Relaxed structures from a DFT study of the Zr adatom on Si/Zr-terminated CrB-type ZrSi(111)

They can include metastable forms and reference structures, such as a clean host or a free molecule. Learned potentials proposed many of the starting structures, and made any amorphous part.

A slab (Si32Zr33), relaxed in r2SCAN with the first 24 atoms held:
65
Lattice="10.635 0 0 2.6714 10.3072 0 0 0 24" pbc="T T F"
Si 2.589 1.374 6.5
Si 7.907 1.374 6.5
Si 3.925 6.527 6.5
Si 9.242 6.527 6.5
Zr 2.632 4.112 6.673
Zr 7.95 4.112 6.673
Zr 3.968 9.266 6.673
Zr 9.285 9.266 6.673
Zr 5.331 2.041 7.212
Zr 10.649 2.041 7.212
Zr 6.667 7.195 7.212
Zr 11.985 7.195 7.212
Si 5.375 4.78 7.385
Si 10.692 4.78 7.385
Si 6.71 9.933 7.385
Si 12.028 9.933 7.385
Si 3.925 3.784 9.071
Si 9.242 3.784 9.071
Si 5.261 8.938 9.071
Si 10.578 8.938 9.071
Zr 2.632 1.369 9.244
Zr 7.95 1.369 9.244
Zr 3.968 6.523 9.244
Zr 9.285 6.523 9.244
Zr 1.354 4.452 9.797
Zr 6.678 4.452 9.769
Zr 2.698 9.605 9.789
Zr 8.014 9.604 9.792
Si 5.382 2.038 9.949
Si 10.7 2.036 9.948
Si 6.719 7.194 9.953
Si 12.035 7.191 9.958
Si 3.915 1.036 11.634
Si 9.247 1.043 11.636
Si 5.256 6.207 11.634
Si 10.578 6.199 11.643
Zr 3.948 3.787 11.791
Zr 9.318 3.779 11.837
Zr 10.624 8.937 11.847
Zr 5.306 8.93 11.851
Zr 1.333 1.71 12.369
Zr 6.67 1.698 12.352
Zr 2.67 6.868 12.383
Zr 8.01 6.883 12.377
Si 6.735 4.448 12.464
Si 2.696 9.589 12.529
Si 8.019 9.598 12.533
Si 1.376 4.437 12.566
Si 5.29 3.416 14.08
Zr 9.321 1.043 14.338
Zr 10.669 6.219 14.342
Zr 4.008 1.066 14.362
Zr 5.341 6.13 14.37
Si 6.623 8.611 14.445
Si 10.602 3.476 14.478
Si 11.943 8.622 14.459
Zr 7.914 4.154 14.843
Zr 4.001 9.297 14.823
Zr 9.32 9.3 14.829
Zr 2.759 4.113 14.859
Si 1.413 1.659 15.184
Si 2.759 6.815 15.213
Si 8.126 6.83 15.176
Si 6.729 1.707 15.257
Zr 5.334 3.692 16.562

A slab (Si32Zr33), relaxed in r2SCAN with the first 24 atoms held:
65
Lattice="10.635 0 0 2.6714 10.3072 0 0 0 24" pbc="T T F"
Si 2.589 1.374 6.5
Si 7.907 1.374 6.5
Si 3.925 6.527 6.5
Si 9.242 6.527 6.5
Zr 2.632 4.112 6.673
Zr 7.95 4.112 6.673
Zr 3.968 9.266 6.673
Zr 9.285 9.266 6.673
Zr 5.331 2.041 7.212
Zr 10.649 2.041 7.212
Zr 6.667 7.195 7.212
Zr 11.985 7.195 7.212
Si 5.375 4.78 7.385
Si 10.692 4.78 7.385
Si 6.71 9.933 7.385
Si 12.028 9.933 7.385
Si 3.925 3.784 9.071
Si 9.242 3.784 9.071
Si 5.261 8.938 9.071
Si 10.578 8.938 9.071
Zr 2.632 1.369 9.244
Zr 7.95 1.369 9.244
Zr 3.968 6.523 9.244
Zr 9.285 6.523 9.244
Zr 1.362 4.451 9.79
Zr 6.68 4.451 9.788
Zr 2.7 9.612 9.802
Zr 8.016 9.599 9.772
Si 5.384 2.04 9.947
Si 10.698 2.041 9.963
Si 6.714 7.19 9.951
Si 12.039 7.194 9.954
Si 3.914 1.034 11.583
Si 5.248 6.199 11.64
Si 10.576 6.2 11.632
Si 9.237 1.049 11.65
Zr 3.971 3.771 11.827
Zr 9.289 3.782 11.849
Zr 5.294 8.929 11.831
Zr 10.639 8.937 11.847
Zr 1.328 1.722 12.408
Zr 6.665 1.717 12.387
Zr 2.675 6.889 12.38
Zr 7.993 6.856 12.362
Si 1.367 4.445 12.531
Si 6.69 4.444 12.517
Si 8.045 9.571 12.485
Si 2.704 9.611 12.559
Zr 4.012 0.991 14.194
Si 5.266 3.444 14.334
Zr 5.327 6.178 14.347
Zr 10.65 6.221 14.329
Zr 9.324 1.06 14.37
Si 6.62 8.571 14.386
Si 10.605 3.481 14.457
Si 11.932 8.64 14.469
Zr 7.971 4.147 14.822
Zr 2.674 4.174 14.824
Zr 9.295 9.297 14.821
Zr 4.032 9.331 14.86
Si 8.088 6.806 15.181
Si 2.759 6.854 15.201
Si 1.558 1.711 15.337
Si 6.693 1.697 15.27
Zr 4.182 2.267 16.626
